Relaxed crystal structures

CsCu4Se3 (P4/mmm), relaxed in PBEsol:
{"group": "P4/mmm", "cell": {"a": 3.998, "c": 10.092}, "sites": [["Cs", "1a", 0, 0, 0], ["Cu", "4i", 0, 0.5, 0.3487], ["Se", "1b", 0, 0, 0.5], ["Se", "2h", 0.5, 0.5, 0.2177]]}
